Relaxed point defects in BiY6S3 (P21/m)

Each is one defect in a periodic cell, named by the atoms that it adds and removes. Nearby atoms may have rearranged, and its site needn't be the most stable one. Unless it was free, the lattice is the bulk crystal's, which may come from another functional.

One Y vacancy (Bi6S18Y35, net moment 5.1 μB), relaxed in r2SCAN:
59
Lattice="4.8205 0 -10.6299 0 -12.0124 0 -16.918 0 10.6222" pbc="T T T"
S 0.966 -9.013 -6.41
S 0.972 -5.005 -6.367
S 0.966 -0.997 -6.41
Y -1.82 -9.016 -6.095
Y -1.809 -5.005 -6.098
Y -1.82 -0.994 -6.095
Y 1.055 -11.011 -4.584
Y 1.09 -7.042 -4.542
Y 1.09 -2.968 -4.542
S -3.679 -9.015 -3.786
S -3.637 -5.005 -3.778
S -3.679 -0.996 -3.786
Y -2.082 -11.011 -2.869
Y -2.063 -7.041 -2.818
Y -2.063 -2.969 -2.818
Bi 0.302 -5.005 -2.362
Bi 0.38 -9.086 -2.259
Y -8.306 -8.951 -2.316
Y -8.251 -5.005 -2.344
Y -8.306 -1.059 -2.316
Bi 0.38 -0.924 -2.259
Y -4.814 -9.021 -1.181
Y -4.802 -5.005 -1.196
Y -4.814 -0.989 -1.181
S -3.14 -11.011 -0.397
S -3.18 -7.019 -0.364
S -3.18 -2.991 -0.364
Y -10.608 -6.967 -0.317
Y -10.608 -3.043 -0.317
Y -1.442 -9.023 0.271
Y -1.465 -5.005 0.279
Y -1.442 -0.987 0.271
S -8.912 -8.99 0.375
S -8.874 -5.005 0.356
S -8.912 -1.02 0.375
Y -7.285 -11.011 1.126
Y -7.239 -6.976 1.176
Y -7.239 -3.035 1.176
Y -3.804 -11.011 2.31
Bi -12.411 -7.01 2.323
Y -3.787 -7.005 2.344
Bi -12.411 -3.001 2.323
Y -3.787 -3.006 2.344
Bi -12.461 -11.011 2.35
Y -10.034 -8.998 2.799
Y -10.006 -5.005 2.794
Y -10.034 -1.012 2.799
S -8.465 -11.011 3.711
S -8.431 -7.024 3.748
S -8.431 -2.987 3.748
Y -13.221 -5.005 4.542
Y -13.231 -9.017 4.56
Y -13.231 -0.993 4.56
Y -10.32 -11.011 6.087
Y -10.289 -7.001 6.071
Y -10.289 -3.009 6.071
S -13.083 -7.002 6.382
S -13.083 -3.008 6.382
S -13.141 -11.011 6.459
